Relaxed surfaces of Mg3Al3B10O (R3m)

Miller indices refer to the conventional cell with roughly a = 3.0 Å, c = 57.4 Å. A slab's termination, or an adsorbate's site, needn't be the most stable one. Unless it was free, the lattice is the bulk crystal's, which may come from another functional.

A (0001) slab (6 Al, 20 B, 6 Mg and 2 O atoms), relaxed in r2SCAN with the first 20 atoms held:
34
Lattice="3.0164 0 0 0 5.2246 0 0 0 33.4953" pbc="T T F"
B 1.508 0.871 12.162
B 0 1.742 12.157
B 0 3.483 12.162
B 1.508 4.354 12.157
Al 0 0 13.817
Al 1.508 2.612 13.817
B 1.508 0.871 15.33
B 0 3.483 15.33
B 0 1.742 15.369
B 1.508 4.354 15.369
Mg 0 0 17.158
Mg 1.508 2.612 17.158
O 1.508 0.871 18.384
O 0 3.483 18.384
Mg 0 1.742 19.64
Mg 1.508 4.354 19.64
B 0 0 21.406
B 1.508 0.871 21.445
B 1.508 2.612 21.406
B 0 3.483 21.445
Mg 0 5.209 7.242
B 1.508 0.876 8.955
B 0 1.732 8.974
B 0 3.467 8.976
B 1.508 4.322 8.951
Al 1.508 2.603 10.442
Al 0 5.215 10.474
Al 0 1.743 23.013
Al 1.508 4.358 23.043
B 1.508 0.855 24.563
B 1.508 2.639 24.576
B 0 3.496 24.565
B 0 5.224 24.57
Mg 0 1.747 26.254

A (0001) slab (3 Al, 10 B, 3 Mg and 1 O atoms), relaxed in r2SCAN with the first 8 atoms held:
17
Lattice="3.0164 0 0 -1.5082 2.6123 0 0 0 31.6992" pbc="T T F"
Al 1.508 0.871 12.021
B 0 1.742 13.534
B 0 0 13.573
Mg 1.508 0.871 15.362
O 0 1.742 16.588
Mg 0 0 17.844
B 1.508 0.871 19.609
B 0 1.742 19.649
B 0 0 7.172
B 0 1.742 7.198
Al 1.508 0.871 8.634
B 0 0 10.383
B 0 1.742 10.401
Al 0 0 21.204
B 0 1.742 22.743
B 1.508 0.871 22.784
Mg 0 0 24.599

A (0 1 -1 17) slab (15 Al, 50 B, 15 Mg and 5 O atoms), relaxed in r2SCAN with the first 24 atoms held:
85
Lattice="3.0164 0 0 1.5082 24.2244 0 0 0 23.5231" pbc="T T F"
B 3.016 3.128 10.025
B 3.016 11.678 10.025
B 1.508 7.552 10.14
B 3.016 23.252 10.16
B 1.508 14.749 11.296
B 3.016 2.054 11.396
B 3.016 10.61 11.401
B 1.508 6.48 11.513
B 3.016 22.219 11.563
Al 1.508 12.456 11.726
Mg 3.016 16.697 11.7
Mg 1.508 3.994 11.794
Al 3.016 8.224 11.759
O 1.508 18.2 11.76
Mg 3.016 19.726 11.838
Al 1.508 23.979 11.821
B 3.016 14.186 11.961
B 1.508 1.532 12.093
B 1.508 10.082 12.093
B 3.016 5.956 12.208
B 1.508 21.656 12.227
B 3.016 13.152 13.363
B 1.508 0.458 13.464
B 1.508 9.014 13.468
B 1.508 17.819 7.308
B 3.016 5.167 7.414
B 3.016 13.83 7.417
B 1.508 1.231 7.518
B 1.508 9.804 7.5
Al 3.016 11.432 7.501
Al 1.508 15.47 7.472
Al 3.016 2.847 7.574
Mg 1.508 7.216 7.579
Mg 3.016 19.891 7.55
O 1.508 21.351 7.641
B 3.016 17.359 7.673
Mg 3.016 22.888 7.704
B 1.508 4.724 7.828
B 3.016 0.617 8.049
B 3.016 9.17 8.026
B 1.508 13.276 7.99
B 3.016 16.34 9.234
B 1.508 3.625 9.357
B 3.016 8.07 9.444
B 1.508 12.191 9.358
B 1.508 23.787 9.486
Al 1.508 9.831 9.725
Al 3.016 14.014 9.669
Mg 1.508 18.307 9.665
O 3.016 19.775 9.713
Al 1.508 1.307 9.773
Mg 3.016 5.619 9.757
Mg 1.508 21.303 9.755
B 1.508 15.822 9.865
B 3.016 4.84 13.604
B 1.508 20.588 13.66
Mg 3.016 2.379 13.849
Al 1.508 6.666 13.816
Al 3.016 10.849 13.767
Mg 1.508 15.103 13.769
O 3.016 16.619 13.806
Mg 1.508 18.092 13.866
Al 3.016 22.423 13.868
B 1.508 12.608 14.038
B 3.016 8.494 14.129
B 1.508 24.177 14.168
B 1.508 4.354 14.268
B 3.016 20.073 14.291
B 3.016 7.412 15.505
B 1.508 11.529 15.455
B 1.508 23.104 15.601
B 1.508 3.313 15.813
Mg 3.016 13.499 15.814
B 3.016 19.012 15.832
O 1.508 15.03 15.879
Mg 1.508 0.814 16.034
Al 3.016 5.202 16.024
Al 1.508 9.27 15.974
B 3.016 10.902 15.989
Mg 3.016 16.502 15.981
B 1.508 6.838 16.062
Al 1.508 20.875 16.061
B 3.016 22.492 16.129
B 3.016 2.873 16.218
B 1.508 18.547 16.206

A (1 1 -2 36) slab (30 Al, 100 B, 30 Mg and 10 O atoms), relaxed in r2SCAN with the first 68 atoms held:
170
Lattice="5.2246 0 0 1.7415 26.3676 0 0 0 24.6811" pbc="T T F"
B 1.742 3.586 10.534
B 3.483 3.595 10.543
Mg 4.354 23.273 10.45
Al 2.612 1.416 10.56
B 3.483 25.62 10.592
B 5.225 25.591 10.565
Mg 2.612 5.915 10.658
Al 2.612 10.405 10.749
O 3.483 21.324 10.685
B 1.742 8.256 10.794
B 3.483 8.263 10.801
B 1.742 12.654 10.798
B 3.483 12.658 10.801
Al 2.612 14.897 10.841
B 3.483 17.032 10.782
B 1.742 17.06 10.809
Mg 2.612 19.397 10.94
Mg 1.742 22.237 11.547
B 0.871 2.56 11.64
B 4.354 2.551 11.631
Al 5.225 0.381 11.657
B 2.612 24.556 11.662
B 6.095 24.585 11.689
Mg 5.225 4.879 11.755
Al 5.225 9.37 11.846
O 6.095 20.288 11.782
B 0.871 7.228 11.898
B 4.354 7.221 11.891
B 0.871 11.622 11.898
B 4.354 11.619 11.894
Al 5.225 13.862 11.938
B 4.354 16.025 11.906
B 6.095 15.997 11.879
Mg 5.225 18.362 12.037
Mg 4.354 21.202 12.644
B 1.742 1.515 12.728
B 3.483 1.524 12.737
B 3.483 23.55 12.786
B 5.225 23.521 12.759
Al 4.354 25.713 12.754
Mg 2.612 3.844 12.852
Al 2.612 8.334 12.942
O 3.483 19.253 12.879
B 1.742 6.186 12.988
B 3.483 6.193 12.995
B 1.742 10.583 12.991
B 3.483 10.587 12.995
Al 2.612 12.826 13.034
B 1.742 14.99 13.002
B 3.483 14.962 12.976
Mg 2.612 17.326 13.134
Mg 1.742 20.167 13.741
B 0.871 0.489 13.833
B 4.354 0.48 13.825
Mg 5.225 2.809 13.949
B 2.612 22.486 13.856
B 6.095 22.515 13.883
Al 1.742 24.678 13.851
Al 5.225 7.299 14.039
O 6.095 18.218 13.975
B 0.871 5.157 14.092
B 4.354 5.15 14.085
B 4.354 9.548 14.088
B 0.871 9.552 14.092
Al 5.225 11.791 14.131
B 6.095 13.926 14.073
B 4.354 13.955 14.099
Mg 5.225 16.291 14.231
Mg 5.038 0.06 7.222
Mg 5.219 9.14 7.298
B 0.778 2.39 7.396
B 4.379 2.404 7.417
Al 5.215 4.505 7.416
B 0.764 6.622 7.371
B 4.453 6.621 7.373
O 6.022 24.518 7.454
B 0.806 11.477 7.58
B 4.397 11.475 7.587
B 6.019 20.156 7.573
Mg 5.311 22.627 7.623
Al 5.213 13.576 7.659
B 4.383 15.764 7.669
B 6.028 15.783 7.666
Al 5.232 17.854 7.663
B 4.506 19.931 7.657
Al 2.598 12.54 7.966
Al 2.582 3.464 8.088
B 1.737 1.238 8.293
B 1.777 5.666 8.328
B 3.441 5.66 8.325
Mg 2.609 7.98 8.313
Al 2.591 16.884 8.327
Mg 4.385 25.268 8.316
B 3.428 1.293 8.363
B 1.752 10.355 8.543
B 3.457 10.354 8.545
B 3.422 19.085 8.544
O 3.577 23.291 8.516
B 1.752 14.664 8.622
B 3.445 14.668 8.623
B 1.767 19.136 8.624
Mg 2.632 21.45 8.68
Mg 1.801 24.253 9.236
B 0.849 0.236 9.442
B 4.343 0.294 9.502
Al 5.213 2.443 9.521
B 0.857 4.656 9.489
B 4.364 4.654 9.493
Mg 5.224 6.976 9.594
O 6.145 22.356 9.586
B 0.865 9.307 9.665
B 4.351 9.303 9.665
Al 5.221 11.478 9.707
B 4.374 18.101 9.749
B 6.088 18.088 9.722
B 4.351 13.702 9.772
B 6.086 13.717 9.782
Al 5.22 15.913 9.804
Mg 5.239 20.456 9.878
Mg 4.341 19.095 14.787
B 3.495 21.444 14.93
B 5.205 21.429 14.901
Al 4.358 23.655 14.902
Mg 2.613 1.772 15.03
B 3.491 25.824 14.964
B 5.232 25.836 14.968
B 1.758 4.106 15.142
B 3.468 4.105 15.142
Al 2.615 6.284 15.077
B 1.746 8.501 15.116
B 3.48 8.496 15.11
O 3.436 17.179 15.077
Al 2.628 10.719 15.176
B 1.76 12.92 15.22
B 3.494 12.863 15.164
Mg 2.554 15.293 15.436
Mg 1.722 18.095 15.993
B 2.588 20.391 16.033
O 6.009 16.238 16.147
B 6.158 20.439 16.109
B 2.612 24.816 16.098
B 6.13 24.801 16.09
Mg 5.226 0.784 16.289
B 0.823 3.107 16.308
B 4.395 3.105 16.299
B 0.845 7.539 16.268
B 4.384 7.539 16.266
B 4.4 11.848 16.303
B 0.881 11.907 16.374
Mg 5.198 14.264 16.36
Al 1.767 22.616 16.393
Al 5.224 5.311 16.531
Al 5.254 9.668 16.901
Mg 4.281 16.919 17.042
B 5.087 19.559 16.997
Al 4.349 21.62 16.995
B 3.557 23.668 17.025
B 5.192 23.687 17.016
B 3.568 19.387 17.078
Al 2.619 4.305 17.214
B 1.795 6.425 17.206
B 3.432 6.427 17.208
Al 2.623 8.637 17.227
O 3.56 15.017 17.207
B 3.38 2.148 17.27
B 1.854 2.189 17.261
B 3.462 10.737 17.29
B 1.824 10.755 17.307
Mg 4.374 25.979 17.339
Mg 2.8 13.101 17.447

A (1 0 -1 19) slab (18 Al, 60 B, 18 Mg and 6 O atoms), relaxed in r2SCAN with the first 34 atoms held:
102
Lattice="3.0164 0 0 -1.5082 25.3262 0 0 0 25.5401" pbc="T T F"
B 1.508 18.418 11.116
B 0 14.28 11.236
B 1.508 10.15 11.349
Mg 1.508 20.911 11.265
Al 0 16.675 11.47
B 0 5.737 11.707
Al 1.508 12.447 11.667
B 1.508 1.675 11.761
B 0 18.958 11.8
O 1.508 22.977 11.783
Mg 0 8.221 11.863
B 1.508 14.852 11.892
B 0 10.726 12.002
Al 1.508 3.987 12.067
Mg 1.508 25.066 12.281
B 0 2.214 12.446
B 1.508 6.315 12.358
B 0 20.125 13.094
B 1.508 15.986 13.214
Mg 0 22.617 13.243
B 0 11.857 13.327
Al 1.508 18.381 13.448
Al 0 14.154 13.645
B 0 3.381 13.739
B 1.508 7.444 13.684
Mg 1.508 9.928 13.841
B 1.508 20.664 13.778
O 0 24.683 13.761
B 0 16.559 13.87
Al 0 5.693 14.044
B 1.508 12.433 13.98
Mg 1.508 1.446 14.259
B 0 8.022 14.336
B 1.508 3.92 14.424
B 1.508 14.929 7.278
Al 0 13.282 7.405
B 1.508 6.885 7.514
B 0 10.863 7.451
Mg 1.508 17.561 7.466
Al 1.508 9.225 7.581
B 0 15.601 7.735
Mg 0 4.807 7.81
B 0 2.244 7.858
B 0 7.327 7.892
O 1.508 19.556 7.943
B 0 23.648 7.932
Al 1.508 0.643 7.99
B 1.508 11.464 7.982
B 1.508 2.909 8.333
Mg 1.508 21.58 8.25
B 1.508 24.082 8.344
B 0 16.756 9.151
Mg 0 19.277 9.228
B 1.508 12.621 9.284
B 0 8.453 9.376
Al 1.508 14.978 9.516
B 1.508 4.06 9.707
Al 0 10.795 9.696
B 1.508 17.253 9.84
O 0 21.289 9.845
B 1.508 25.315 9.782
Mg 1.508 6.507 9.902
B 0 13.172 9.929
B 1.508 8.979 9.999
Al 0 2.332 10.107
Mg 0 23.309 10.321
B 1.508 0.468 10.439
B 0 4.63 10.354
B 1.508 21.881 15.098
B 0 17.68 15.168
Mg 1.508 24.356 15.201
B 1.508 13.56 15.326
Al 0 20.044 15.412
Al 1.508 15.861 15.589
O 0 1.039 15.704
B 1.508 5.066 15.704
B 0 9.173 15.697
Mg 0 11.661 15.806
B 1.508 18.249 15.802
B 0 22.371 15.752
Al 1.508 7.346 16.006
B 0 14.113 15.984
Mg 0 3.062 16.303
B 1.508 9.693 16.336
B 0 5.573 16.385
B 1.508 19.394 17.126
B 0 23.549 17.206
Mg 1.508 0.756 17.272
B 0 15.293 17.334
Al 1.508 21.629 17.535
O 1.508 2.772 17.601
B 1.508 23.979 17.608
Al 0 17.583 17.694
B 0 20.008 17.653
B 0 6.701 17.815
B 1.508 10.859 17.786
B 1.508 15.963 17.808
Mg 1.508 13.373 17.901
Mg 1.508 4.764 18.066
Al 0 8.994 18.123
B 0 11.332 18.174
B 1.508 7.355 18.278
